Relaxed point defects in N2MgLi4 (P63mc)

Each is one defect in a periodic cell, named by the atoms that it adds and removes. Nearby atoms may have rearranged, and its site needn't be the most stable one. Unless it was free, the lattice is the bulk crystal's, which may come from another functional.

N in place of one Mg atom (Li72Mg17N37, charge +1), loosely relaxed in r2SCAN:
126
Lattice="10.5345 0 0 5.2673 9.1232 0 0 0 12.1052" pbc="T T T"
N 7.016 0.024 0.038
N 5.162 3.103 0.007
N 6.934 6.134 0.008
N 10.513 6.077 0.046
N 10.964 1.739 0.284
Mg 3.552 1.947 0.593
Mg 7.114 8.106 0.611
Mg 6.948 2.085 0.712
Mg 8.696 5.102 0.71
Mg 12.254 5.219 0.748
Mg 13.924 8.091 0.728
Mg 5.227 5.099 0.781
Mg 10.521 8.124 0.759
Li 9.572 2.566 1.446
Li 3.401 0.068 2.045
Li 10.655 0.367 1.975
Li 12.028 2.73 1.96
Li 6.992 0.06 2.09
Li 5.137 3.046 2.077
Li 10.462 6.097 2.095
Li 14.026 6.115 2.115
Li 6.965 6.187 2.086
Li 7.254 3.924 2.628
N 3.417 2.015 2.776
N 6.992 8.199 2.786
Li 3.378 3.997 2.93
N 5.24 5.09 2.924
N 12.242 5.095 2.878
Li 5.261 7.244 2.948
N 14.014 8.152 2.871
Li 5.176 1.078 2.99
N 6.904 1.998 2.971
Li 10.443 4.114 3.045
N 8.748 5.192 2.974
Li 8.685 7.152 3.007
N 10.49 8.141 2.961
Li 8.685 1.073 3.07
Li 12.264 7.125 3.093
N 10.517 2.041 3.194
Li 1.785 1.002 3.299
Li 8.786 3.049 3.987
Li 6.838 0.077 4.135
Li 10.417 0.108 4.094
Li 12.135 3.104 4.086
Li 5.514 3.29 4.098
Li 6.937 5.745 4.103
Li 3.7 5.966 4.144
Li 10.397 6.194 4.138
Li 8.933 9.041 4.124
Li 3.569 2.129 5.037
Li 6.979 8.015 5.045
Li 12.278 5.132 5.13
Li 13.981 8.098 5.115
Li 7.036 2.064 5.179
Li 10.485 2.062 5.24
Li 8.762 5.047 5.179
Li 10.554 8.098 5.347
Li 5.255 5.078 5.447
N 10.529 0.006 6.034
N 12.285 3.045 6.031
N 8.813 9.102 6.022
N 8.788 3.037 6.067
N 5.268 3.079 6.062
N 3.529 6.07 6.076
N 6.992 6.065 6.065
N 10.54 6.102 6.082
N 12.275 9.111 6.075
Mg 1.808 0.988 6.584
Mg 8.757 0.982 6.677
Mg 5.257 1.066 6.69
Mg 3.451 4.018 6.704
Mg 7.073 4.028 6.749
Mg 10.552 4.09 6.682
Mg 8.733 7.076 6.695
Mg 12.335 7.074 6.73
Mg 5.261 7.167 6.697
Li 10.62 0.157 8.045
Li 12.189 2.909 8.045
Li 8.803 9.096 8.036
Li 8.94 2.928 8.084
Li 5.259 3.125 8.087
Li 3.614 6.004 8.094
Li 6.921 6.066 8.089
Li 10.544 6.194 8.109
Li 12.184 9.096 8.102
Li 8.802 5.058 8.819
Li 14.058 8.11 8.793
N 1.793 0.994 8.889
Li 7.05 2.019 8.938
Li 12.3 5.059 8.897
N 5.276 1.01 8.973
N 8.822 0.995 8.987
Li 3.518 2.017 8.976
N 3.504 4.047 9.008
N 10.557 4.02 8.994
N 7.018 4.071 8.956
N 5.248 7.103 9.006
N 8.793 7.085 8.973
N 12.325 7.088 8.95
Li 7.027 8.095 9.024
Li 5.285 5.055 9.148
Li 10.548 2.012 9.244
Li 10.605 8.066 9.155
Li 12.359 3.173 10.106
Li 8.535 3.261 10.115
Li 13.847 6.282 10.128
Li 15.64 8.973 10.098
Li 8.907 9.071 10.057
Li 7.34 0.101 10.203
Li 5.305 2.853 10.157
Li 10.507 5.732 10.217
Li 7.267 6.054 10.157
Li 1.929 0.878 10.899
Li 3.787 4.249 11.078
Li 5.3 6.766 11.079
Li 5.345 0.872 11.193
Li 8.922 7.123 11.205
Li 12.119 7.166 11.174
Li 6.873 4.114 11.3
Li 8.918 1.345 11.395
Li 10.352 3.742 11.443
N 0.295 0.446 12.003
N 1.488 2.497 12.006
N 8.509 3.201 12.043
N 8.835 9.087 12.03
N 14.028 6.104 12.102

N in place of one Mg atom (Li72Mg17N37, charge -1, atomic moments summing to 1.4 μB), loosely relaxed in r2SCAN:
126
Lattice="10.5345 0 0 5.2673 9.1232 0 0 0 12.1052" pbc="T T T"
N 5.249 3.112 0.001
N 7.005 6.019 0.022
N 14.033 6.069 0.001
Li 10.502 2.641 0.069
N 10.539 6.147 0.078
Mg 3.549 2.101 0.569
Mg 6.938 2.099 0.646
Mg 7.264 7.957 0.624
Mg 13.892 8.019 0.626
Mg 5.24 5.088 0.715
Mg 8.792 5.073 0.66
Mg 12.262 5.063 0.699
Mg 10.544 8.186 0.712
Li 10.594 0.447 1.833
Li 8.976 2.689 1.843
Li 12.114 2.746 1.869
Li 3.421 0.128 2.029
Li 7.118 0.093 2.044
Li 5.199 3.102 2.05
Li 7.074 6.069 2.075
Li 13.974 6.09 2.071
Li 10.521 6.199 2.069
Li 5.279 7.245 2.684
Li 7.151 4.007 2.819
Li 10.505 4.103 2.819
N 14.038 8.135 2.844
N 7.044 8.161 2.837
Li 5.26 1.107 2.879
N 3.502 2.042 2.868
N 7.024 2.028 2.891
Li 3.375 4.032 2.929
N 5.261 5.09 2.901
N 12.245 5.135 2.946
N 10.537 8.208 2.942
N 8.794 5.148 2.954
N 10.532 2.069 3.076
Li 8.768 7.163 3.079
Li 12.283 7.156 3.083
Li 8.764 1.01 3.232
Li 1.778 1.036 3.25
Li 8.896 3.179 4.04
Li 5.264 9.051 4.023
Li 3.72 0.072 4.092
Li 6.793 0.091 4.106
Li 5.33 3.245 4.092
Li 12.098 3.192 4.05
Li 6.817 5.992 4.101
Li 10.531 5.965 4.124
Li 3.754 6.087 4.099
Li 3.492 2.173 5.047
Li 7.049 2.143 5.116
Li 7.109 8.09 5.1
Li 13.946 8.121 5.13
Li 10.512 2.036 5.182
Li 8.697 5.154 5.152
Li 12.385 5.161 5.153
Li 10.526 8.047 5.241
Li 5.249 5.077 5.437
N 6.998 0.006 6.036
N 10.525 0.057 6.012
N 5.27 3.107 6.048
N 8.781 3.07 6.03
N 12.281 3.066 6.017
N 8.794 9.119 6.018
N 3.533 6.108 6.069
N 7.001 6.106 6.064
N 10.529 6.136 6.073
Mg 1.808 1.027 6.595
Mg 8.731 1.033 6.634
Mg 5.246 1.077 6.637
Mg 3.454 4.027 6.745
Mg 7.079 4.06 6.745
Mg 10.532 4.148 6.667
Mg 5.274 7.21 6.676
Mg 8.779 7.098 6.756
Mg 12.276 7.095 6.763
Li 10.581 0.276 8.026
Li 12.103 2.958 8.049
Li 3.527 0.015 8.066
Li 6.934 0.103 8.08
Li 8.908 2.951 8.077
Li 5.299 3.097 8.083
Li 3.624 6.017 8.082
Li 6.905 6.109 8.094
Li 10.564 6.161 8.431
Li 14.064 8.131 8.657
Li 8.811 5.141 8.815
N 1.745 1.047 8.934
N 8.781 0.996 8.915
N 5.247 1.079 8.91
Li 3.487 2.048 8.944
N 10.53 4.042 8.892
N 3.523 4.068 8.945
N 8.717 7.178 8.935
N 12.354 7.172 8.942
N 7.056 4.122 8.952
Li 12.317 5.107 8.964
N 5.228 7.113 8.961
Li 6.957 8.146 8.993
Li 7.049 2.067 9.112
Li 10.542 8.164 9.124
Li 5.28 5.076 9.186
Li 10.51 2.045 9.362
Li 3.354 0.014 10.143
Li 1.88 3.179 10.097
Li 8.702 3.422 10.138
Li 13.962 6.366 10.146
Li 15.576 8.946 10.052
Li 12.588 8.971 10.142
Li 5.148 2.986 10.168
Li 7.253 6.098 10.173
Li 10.599 4.655 10.837
Li 9.161 7.009 11
Li 5.325 0.924 11.106
Li 11.973 6.954 11.054
Li 1.747 1.194 11.218
Li 8.639 1.337 11.196
Li 3.513 4.2 11.224
Li 5.352 6.873 11.192
Li 6.935 4.097 11.289
N 10.388 0.757 11.869
N 1.858 3.142 12.017
N 8.61 3.156 12.037
N 5.374 8.637 12.045
N 3.541 0.06 12.079
N 7.027 0.068 12.079

N in place of one Mg atom (Li72Mg17N37, charge -3), loosely relaxed in r2SCAN:
126
Lattice="10.5345 0 0 5.2673 9.1232 0 0 0 12.1052" pbc="T T T"
N 3.584 0.052 0.032
N 10.092 0.828 0.002
N 5.255 3.119 0.02
N 7.023 5.99 0.027
N 5.559 8.605 0.009
N 10.525 6.155 0.089
Mg 14.109 8.251 0.527
Mg 3.566 2.101 0.587
Mg 7.289 7.926 0.639
Mg 6.979 2.091 0.714
Mg 8.798 5.039 0.669
Mg 12.235 5.034 0.697
Mg 5.197 5.139 0.691
Mg 10.53 8.179 0.758
Li 9.428 2.152 1.387
Li 0.264 0.397 1.766
Li 1.565 2.704 1.868
Li 5.197 3.161 2.048
Li 13.84 6.246 1.997
Li 12.387 9.089 2.043
Li 3.374 0.139 2.063
Li 7.075 5.989 2.072
Li 10.533 6.192 2.091
Li 5.296 7.298 2.536
Li 10.41 4.028 2.708
Li 5.237 1.074 2.82
Li 7.219 3.955 2.812
N 6.971 1.984 2.946
N 3.508 2.059 2.89
Li 3.371 4.092 2.934
N 5.269 5.113 2.892
N 12.182 5.122 2.926
N 14.021 8.105 2.932
N 8.793 5.174 2.965
N 7.089 8.153 2.961
N 10.539 8.199 2.971
N 10.563 2.032 3.123
Li 8.789 7.154 3.09
Li 8.773 0.987 3.151
Li 12.242 7.14 3.206
Li 1.786 1.052 3.352
Li 8.909 3.069 3.924
Li 12.042 3.239 4.036
Li 3.838 6.218 4.031
Li 5.251 9.022 4.003
Li 3.705 0.02 4.114
Li 6.79 0.167 4.096
Li 5.332 3.098 4.067
Li 10.486 5.832 4.122
Li 6.825 6.163 4.06
Li 7.077 2.146 5.14
Li 3.45 2.168 5.051
Li 8.617 5.082 5.069
Li 12.42 5.189 5.119
Li 7.088 8.144 5.148
Li 13.931 8.161 5.115
Li 10.512 2.004 5.172
Li 10.562 8.019 5.205
Li 5.265 5.044 5.264
N 3.504 0.015 6.044
N 7.004 0.019 6.036
N 10.529 0.037 6.026
N 5.268 3.092 6.036
N 8.759 3.073 5.996
N 12.297 3.082 6.015
N 7.004 6.111 6.034
N 14.053 6.108 6.022
N 10.548 6.132 6.062
Mg 5.236 1.056 6.649
Mg 10.52 4.132 6.641
Mg 1.768 1.049 6.672
Mg 8.759 1.029 6.677
Mg 3.49 4.062 6.711
Mg 7.046 4.098 6.72
Mg 8.786 7.092 6.716
Mg 5.252 7.163 6.657
Mg 12.289 7.116 6.761
Li 8.821 2.983 8.048
Li 0.071 0.108 8.105
Li 6.928 0.104 8.083
Li 5.337 3.124 8.087
Li 12.147 3.083 8.064
Li 3.594 6.03 8.085
Li 6.907 6.177 8.096
Li 8.759 9.049 8.112
Li 10.601 6.163 8.364
Li 3.51 2.044 8.73
Li 8.812 5.151 8.722
Li 14.083 8.171 8.717
N 8.736 1.026 8.883
N 1.753 1.074 8.898
N 5.237 1.081 8.943
N 3.527 4.039 8.919
N 7.065 4.133 8.906
N 10.501 4.068 8.858
N 5.215 7.109 8.906
N 8.71 7.136 8.921
N 12.371 7.172 8.945
Li 7.024 2.079 9.142
Li 12.342 5.088 9.101
Li 10.489 2.054 9.189
Li 5.283 5.089 9.19
Li 6.944 8.139 9.197
Li 10.517 8.148 9.203
Li 1.962 2.864 10.146
Li 8.698 3.459 10.104
Li 12.544 8.975 10.15
Li 3.269 0.307 10.24
Li 5.031 2.938 10.188
Li 7.331 5.962 10.188
Li 14.009 6.463 10.157
Li 10.308 0.035 10.339
Li 10.562 4.841 10.724
Li 9.149 7.095 11.009
Li 5.355 0.908 11.184
Li 8.59 1.379 11.154
Li 3.449 4.243 11.214
Li 5.449 6.974 11.167
Li 12.112 7.019 11.275
Li 6.9 4.066 11.35
Li 1.463 1.041 11.684
Li 10.519 2.702 11.83
N 1.884 3.117 12.043
N 8.588 3.188 11.989
N 6.969 0.04 12.086
N 13.974 6.132 12.085

N in place of one Mg atom (Li72Mg17N37, charge -5), relaxed in r2SCAN:
126
Lattice="10.5345 0 0 5.2673 9.1232 0 0 0 12.1052" pbc="T T T"
Li 1.076 1.415 0.223
Li 9.432 1.408 0.186
Li 10.526 3.315 0.159
Mg 3.604 2.061 0.508
Mg 6.929 2.059 0.5
Mg 5.259 5.077 0.469
Mg 8.706 5.135 0.49
Mg 12.363 5.121 0.487
Mg 7.037 8.018 0.512
Mg 14.039 8.028 0.498
Mg 10.536 8.105 0.771
N 10.512 2.065 1.491
Li 10.531 0.07 1.781
Li 8.81 3.036 1.761
Li 12.241 3.025 1.771
Li 3.301 0.126 1.97
Li 7.237 0.119 1.974
Li 5.277 3.129 1.958
Li 10.539 5.823 1.972
Li 3.56 6.048 1.951
Li 6.962 6.029 1.955
N 3.538 2.021 2.834
N 6.992 2.02 2.834
N 5.263 5.075 2.823
N 8.767 5.106 2.825
N 12.3 5.103 2.822
N 7.045 8.093 2.829
N 14.023 8.087 2.826
Li 5.263 0.965 2.855
Li 1.398 1.226 2.877
Li 9.139 1.242 2.872
Li 10.525 3.619 2.878
Li 8.821 7.132 2.851
Li 12.24 7.128 2.868
Li 5.268 7.22 2.944
N 10.534 8.113 2.913
Li 3.406 3.998 2.959
Li 7.124 3.998 2.981
Li 3.388 0.076 3.997
Li 7.15 0.091 3.999
N 10.542 2.005 3.99
Li 5.257 2.948 3.994
Li 10.517 5.94 3.994
Li 7.096 6.136 3.99
Li 13.995 6.121 3.984
Li 10.54 0.205 4.329
Li 8.973 2.911 4.337
Li 12.11 2.908 4.332
Li 5.272 5.069 4.994
Li 10.535 8.115 4.989
Li 12.306 5.075 5.12
Li 7.019 8.097 5.149
Li 14.047 8.092 5.133
Li 3.524 2.04 5.159
Li 7.003 2.048 5.16
Li 8.755 5.068 5.15
Li 10.543 2.02 5.735
N 14.038 6.087 5.948
N 5.269 3.022 5.957
N 7.038 6.088 5.953
N 10.535 6.084 5.983
N 8.786 9.118 5.979
N 12.29 9.117 5.986
N 1.822 3.069 6.21
N 8.716 3.078 6.209
N 5.272 9.044 6.217
Mg 1.842 0.956 6.74
Mg 5.266 0.95 6.672
Mg 8.71 0.959 6.728
Mg 3.554 4.081 6.652
Mg 6.978 4.081 6.665
Mg 10.546 4.139 6.726
Mg 5.268 7.04 6.653
Mg 8.827 7.126 6.665
Mg 12.25 7.114 6.658
Li 5.253 3.023 7.996
Li 7.03 6.105 7.995
Li 14.039 6.088 7.994
Li 1.868 3.084 8.105
Li 8.692 3.086 8.099
Li 5.282 8.996 8.112
Li 10.54 6.144 8.274
Li 8.831 9.088 8.345
Li 12.241 9.087 8.293
Li 10.542 2.018 8.522
N 5.277 1.083 8.838
N 3.576 4.087 8.841
N 6.966 4.086 8.845
N 5.27 7.017 8.846
N 8.725 7.046 8.835
N 12.357 7.051 8.831
N 1.718 1.033 8.885
N 8.822 1.034 8.877
N 10.537 4.002 8.876
Li 3.507 2.044 9.045
Li 7.036 2.053 8.988
Li 8.757 5.038 8.973
Li 12.32 5.038 9
Li 5.274 5.058 8.965
Li 14.08 8.097 9.016
Li 7.003 8.098 9.055
Li 10.554 8.091 9.244
Li 9.106 2.864 10.15
Li 5.288 2.999 10.066
Li 7.06 6.068 10.062
Li 14.036 6.088 10.057
Li 10.51 0.412 10.162
Li 11.929 2.867 10.155
Li 10.513 5.035 10.547
Li 7.962 0.577 10.584
Li 2.461 0.615 10.657
Li 5.251 0.768 10.978
Li 3.498 4.032 11.006
Li 7.034 4.039 11.024
Li 5.281 7.126 11.009
Li 8.965 7.232 10.977
Li 12.117 7.205 10.988
N 2.005 3.161 11.885
N 8.529 3.18 11.885
N 5.283 8.856 11.893
N 5.265 3.081 11.983
N 3.538 6.073 11.974
N 6.989 6.067 11.979
N 10.537 6.128 12.098
N 8.827 9.095 12.093
N 12.249 9.097 12.099

N in place of one Mg atom (Li72Mg17N37, charge -2, atomic moments summing to 0.7 μB), loosely relaxed in r2SCAN:
126
Lattice="10.5345 0 0 5.2673 9.1232 0 0 0 12.1052" pbc="T T T"
N 3.542 0.051 0.011
N 7.017 0.065 0.005
N 5.26 3.109 0.016
N 7.015 6.017 0.006
N 10.52 6.166 0.085
Mg 3.563 2.105 0.594
Mg 14.017 8.129 0.629
Mg 6.978 2.116 0.73
Mg 8.791 5.042 0.663
Mg 12.225 5.036 0.702
Mg 5.218 5.125 0.676
Mg 7.259 7.931 0.659
Mg 10.529 8.186 0.744
Li 9.406 2.195 1.439
Li 0.208 0.348 1.843
Li 1.556 2.693 1.869
Li 13.896 6.133 2.039
Li 7.099 0.014 2.069
Li 3.359 0.139 2.056
Li 5.185 3.175 2.054
Li 7.075 5.996 2.066
Li 10.515 6.2 2.089
Li 5.288 7.241 2.613
Li 10.412 4.042 2.725
Li 5.232 1.087 2.795
Li 7.208 3.96 2.824
N 3.505 2.047 2.884
N 5.255 5.11 2.888
N 12.186 5.119 2.929
N 14.037 8.107 2.887
N 7.055 8.156 2.901
N 6.972 1.987 2.952
Li 3.355 4.053 2.967
N 8.783 5.184 2.964
N 10.536 8.21 2.957
N 10.549 2.026 3.119
Li 8.776 7.172 3.092
Li 8.755 0.989 3.2
Li 12.254 7.146 3.152
Li 1.782 1.052 3.351
Li 8.898 3.079 3.934
Li 12.02 3.238 4.049
Li 5.246 9.02 4.025
Li 3.744 0.066 4.111
Li 6.742 0.176 4.117
Li 5.341 3.077 4.078
Li 10.492 5.856 4.122
Li 6.84 6.116 4.062
Li 3.807 6.196 4.063
Li 3.443 2.177 5.058
Li 8.632 5.084 5.08
Li 12.402 5.193 5.138
Li 7.1 8.136 5.137
Li 13.916 8.16 5.121
Li 10.497 2.001 5.179
Li 7.084 2.145 5.164
Li 10.558 8.009 5.213
Li 5.264 5.035 5.272
N 3.505 0.014 6.035
N 7.003 0.016 6.048
N 10.526 0.037 6.028
N 5.263 3.092 6.045
N 8.762 3.073 6.008
N 12.295 3.073 6.021
N 7.005 6.107 6.03
N 14.052 6.113 6.033
N 10.545 6.131 6.069
Mg 10.522 4.131 6.644
Mg 5.256 7.162 6.648
Mg 1.769 1.042 6.662
Mg 8.757 1.027 6.689
Mg 5.236 1.058 6.652
Mg 3.485 4.066 6.717
Mg 7.043 4.096 6.726
Mg 8.782 7.091 6.716
Mg 12.288 7.115 6.771
Li 0.082 0.087 8.085
Li 6.922 0.103 8.098
Li 8.814 2.987 8.053
Li 5.33 3.116 8.089
Li 12.146 3.076 8.051
Li 3.608 6.041 8.086
Li 6.911 6.187 8.091
Li 8.769 9.046 8.09
Li 10.591 6.163 8.344
Li 8.815 5.148 8.719
Li 14.081 8.167 8.736
Li 3.49 2.051 8.767
N 8.747 1.023 8.917
N 1.74 1.065 8.945
N 3.524 4.051 8.929
N 7.068 4.132 8.918
N 10.512 4.064 8.864
N 5.227 7.122 8.92
N 8.721 7.137 8.919
N 5.224 1.073 8.963
N 12.368 7.172 8.961
Li 12.341 5.104 9.053
Li 7.023 2.08 9.153
Li 10.492 2.063 9.157
Li 5.287 5.09 9.18
Li 6.979 8.138 9.186
Li 10.529 8.128 9.198
Li 1.919 2.967 10.122
Li 8.717 3.449 10.108
Li 10.362 0.06 10.237
Li 3.395 0.278 10.184
Li 5.026 2.949 10.183
Li 7.332 5.95 10.17
Li 14.001 6.431 10.161
Li 12.557 8.976 10.164
Li 10.557 4.897 10.693
Li 9.11 7.098 11.025
Li 5.451 6.983 11.117
Li 5.384 0.95 11.196
Li 8.614 1.371 11.161
Li 3.455 4.234 11.215
Li 12.085 7.002 11.221
Li 6.909 4.058 11.321
Li 1.619 1.064 11.467
Li 10.521 2.727 11.824
N 1.873 3.11 12.039
N 8.597 3.169 11.998
N 10.203 0.816 12.088
N 13.997 6.115 12.097
N 5.485 8.66 12.079

N in place of one Mg atom (Li72Mg17N37, charge -4, atomic moments summing to 0.8 μB), loosely relaxed in r2SCAN:
126
Lattice="10.5345 0 0 5.2673 9.1232 0 0 0 12.1052" pbc="T T T"
N 10.538 6.119 0.001
N 8.813 9.102 -0.001
N 12.26 9.101 0.002
Li 10.528 3.315 0.235
Li 1.086 1.405 0.292
Li 9.427 1.399 0.257
Mg 5.26 5.078 0.443
Mg 3.602 2.057 0.516
Mg 6.93 2.053 0.505
Mg 8.711 5.137 0.497
Mg 12.357 5.126 0.493
Mg 7.038 8.021 0.517
Mg 14.034 8.026 0.502
Mg 10.536 8.108 0.741
N 10.517 2.052 1.674
Li 10.53 0.044 1.834
Li 8.793 3.041 1.819
Li 12.259 3.035 1.827
Li 3.574 6.04 1.946
Li 3.347 0.097 1.975
Li 7.193 0.092 1.977
Li 5.278 3.14 1.952
Li 10.54 5.881 1.976
Li 6.952 6.022 1.95
Li 5.264 0.982 2.848
N 3.523 2.02 2.841
N 7.008 2.02 2.843
N 5.264 5.073 2.813
N 8.777 5.091 2.837
N 12.291 5.087 2.832
Li 8.807 7.122 2.848
N 7.037 8.105 2.837
N 14.033 8.103 2.834
Li 1.518 1.156 2.908
Li 9.016 1.167 2.902
Li 10.526 3.77 2.905
Li 12.256 7.119 2.867
N 10.533 8.113 2.906
Li 3.433 4.013 2.964
Li 7.096 4.015 2.988
Li 5.267 7.189 2.951
N 10.54 2.016 3.834
Li 3.447 0.043 4.012
Li 7.09 0.058 4.014
Li 5.257 2.943 4.004
Li 10.518 6.003 4.011
Li 7.099 6.141 4.001
Li 13.993 6.12 3.995
Li 10.535 0.154 4.248
Li 12.156 2.948 4.249
Li 8.921 2.947 4.253
Li 5.273 5.067 4.996
Li 10.535 8.114 5.029
Li 12.294 5.086 5.132
Li 14.032 8.099 5.141
Li 3.52 2.025 5.164
Li 7.005 2.034 5.166
Li 8.766 5.079 5.156
Li 7.03 8.108 5.155
Li 10.54 2.024 5.611
N 14.042 6.084 5.947
N 5.268 3.027 5.955
N 7.032 6.085 5.953
N 10.537 6.092 5.989
N 8.792 9.114 5.984
N 12.281 9.113 5.989
N 1.798 3.055 6.159
N 8.741 3.06 6.159
N 5.273 9.076 6.161
Mg 3.544 4.072 6.64
Mg 5.268 7.056 6.638
Mg 1.841 0.959 6.736
Mg 5.266 0.96 6.686
Mg 8.71 0.959 6.726
Mg 6.992 4.072 6.652
Mg 10.544 4.137 6.723
Mg 8.819 7.119 6.679
Mg 12.26 7.112 6.674
Li 5.255 3.029 7.993
Li 3.512 6.084 7.99
Li 7.024 6.1 7.992
Li 1.861 3.083 8.086
Li 8.694 3.084 8.082
Li 5.279 9.003 8.09
Li 10.539 6.141 8.277
Li 8.83 9.09 8.342
Li 12.242 9.087 8.297
Li 10.541 2.019 8.515
N 5.277 1.087 8.841
N 3.568 4.083 8.835
N 6.975 4.081 8.839
N 5.27 7.027 8.836
N 8.721 7.045 8.838
N 12.36 7.049 8.834
N 1.712 1.038 8.869
N 8.826 1.037 8.862
N 10.537 3.999 8.861
Li 3.506 2.043 9.031
Li 7.036 2.05 8.982
Li 8.76 5.04 8.968
Li 12.319 5.04 8.99
Li 5.274 5.059 8.961
Li 7.004 8.101 9.038
Li 14.079 8.097 9.006
Li 10.552 8.09 9.233
Li 5.287 3.002 10.06
Li 7.06 6.071 10.057
Li 14.034 6.084 10.054
Li 10.512 0.413 10.156
Li 9.111 2.86 10.151
Li 11.926 2.868 10.153
Li 10.517 5.024 10.546
Li 2.454 0.617 10.648
Li 7.976 0.575 10.58
Li 5.249 0.776 10.962
Li 3.471 4.013 11.008
Li 7.065 4.024 11.021
Li 5.279 7.155 11.007
Li 8.96 7.232 10.963
Li 12.119 7.205 10.97
N 1.957 3.139 11.921
N 8.576 3.154 11.923
N 5.278 8.905 11.922
N 5.267 3.073 11.982
N 3.533 6.071 11.976
N 6.997 6.07 11.98

Li in place of one N atom (Li73Mg18N35, charge +2), loosely relaxed in r2SCAN:
126
Lattice="10.5345 0 0 5.2673 9.1232 0 0 0 12.1052" pbc="T T T"
N 10.524 0.014 0.001
N 1.764 3.033 0.034
N 8.728 9.112 0.016
Mg 10.48 2.078 0.44
Mg 10.528 8.132 0.536
Mg 3.572 1.995 0.566
Mg 5.252 5.109 0.628
Mg 8.786 5.092 0.605
Mg 12.216 5.12 0.616
Mg 6.978 8.059 0.631
Mg 14.017 8.084 0.592
Mg 6.992 2.003 0.654
Li 10.387 0.014 2.012
Li 8.515 3.122 1.998
Li 2.111 3.243 1.997
Li 5.247 3.217 2.042
Li 7.138 6.021 2.049
Li 13.918 5.994 2.042
Li 12.338 8.975 2.016
Li 1.805 1.056 2.12
Li 10.451 6.27 2.057
Li 8.768 8.876 2.075
Li 5.259 1.051 2.503
Li 10.539 4.049 2.539
Li 5.234 7.087 2.572
N 6.96 2.054 2.912
N 8.803 5.032 2.9
N 12.249 5.021 2.902
N 5.248 5.144 2.92
N 14.048 8.102 2.89
N 6.936 8.163 2.869
N 10.535 8.177 2.896
N 3.476 1.995 2.953
Li 8.643 0.993 3.141
Li 6.946 4.115 3.185
Li 12.265 7.064 3.15
Li 3.573 4.117 3.3
Li 8.745 7.096 3.322
Li 4.094 0.236 4.12
Li 6.73 0.172 4.073
Li 2.062 0.699 4.121
Li 5.288 2.697 4.103
Li 8.836 3.249 4.137
Li 12.179 3.164 4.103
Li 10.535 5.597 4.087
Li 3.784 6.3 4.107
Li 6.652 6.283 4.108
Li 5.239 8.748 4.107
Li 10.6 7.855 5.086
Li 5.236 4.919 5.189
Li 8.625 5.188 5.197
Li 12.404 5.16 5.186
Li 13.873 8.213 5.159
Li 10.481 1.946 5.325
Li 7.108 2.075 5.251
Li 3.457 2.154 5.307
Li 7.078 8.07 5.405
N 0.007 0.003 6.044
N 3.448 0.034 5.977
N 5.243 3.033 6.048
N 7.011 6.108 6.046
N 10.529 6.077 6.015
N 14.022 6.082 6.042
N 12.271 9.119 6.026
N 8.759 3.036 6.06
N 12.281 3.035 6.054
Mg 10.515 4.066 6.649
Mg 5.246 0.974 6.658
Mg 5.21 7.082 6.687
Mg 8.825 7.113 6.734
Mg 12.274 7.106 6.732
Mg 1.73 1.047 6.791
Mg 8.763 0.999 6.753
Mg 3.495 4.078 6.766
Mg 7.002 4.072 6.753
Li 3.47 0.019 8.088
Li 6.999 0.038 8.069
Li 5.263 2.942 8.07
Li 8.771 3.058 8.074
Li 12.247 3.118 8.104
Li 10.567 6.008 8.069
Li 13.972 6.112 8.094
Li 7.033 6.188 8.065
Li 5.277 9.058 8.092
N 5.246 0.991 8.934
Li 5.261 5.074 8.857
N 8.783 7.118 8.941
Li 10.524 8.11 8.932
N 1.737 1.023 8.992
N 8.76 1.006 8.971
Li 10.51 2.034 9
N 3.502 4.072 8.979
N 7.001 4.064 8.972
N 10.514 4.063 8.958
Li 8.759 5.085 9.017
N 5.247 7.089 8.965
N 12.264 7.107 8.951
Li 3.506 2.037 9.057
Li 7.002 2.029 9.076
Li 12.276 5.079 9.143
Li 7.018 8.106 9.139
Li 14.031 8.1 9.053
Li 8.745 3.064 10.134
Li 5.232 3.248 10.143
Li 6.929 5.939 10.137
Li 3.617 6.016 10.14
Li 10.459 6.225 10.113
Li 12.253 9.041 10.109
Li 10.482 0.084 10.15
Li 1.748 2.962 10.174
Li 8.856 9.107 10.154
Li 5.344 1.101 11.094
Li 10.509 4.163 11.092
Li 1.782 0.935 11.219
Li 8.674 1.002 11.179
Li 5.273 7.123 11.158
Li 8.688 7.082 11.201
Li 12.312 7.054 11.153
Li 7.02 4.019 11.304
Li 3.454 4.073 11.284
N 7.01 0.011 12.063
N 5.263 3.051 12.102
N 8.731 3.065 12.084
N 7.006 6.079 12.09
N 10.503 6.103 12.058
N 14.015 6.073 12.087
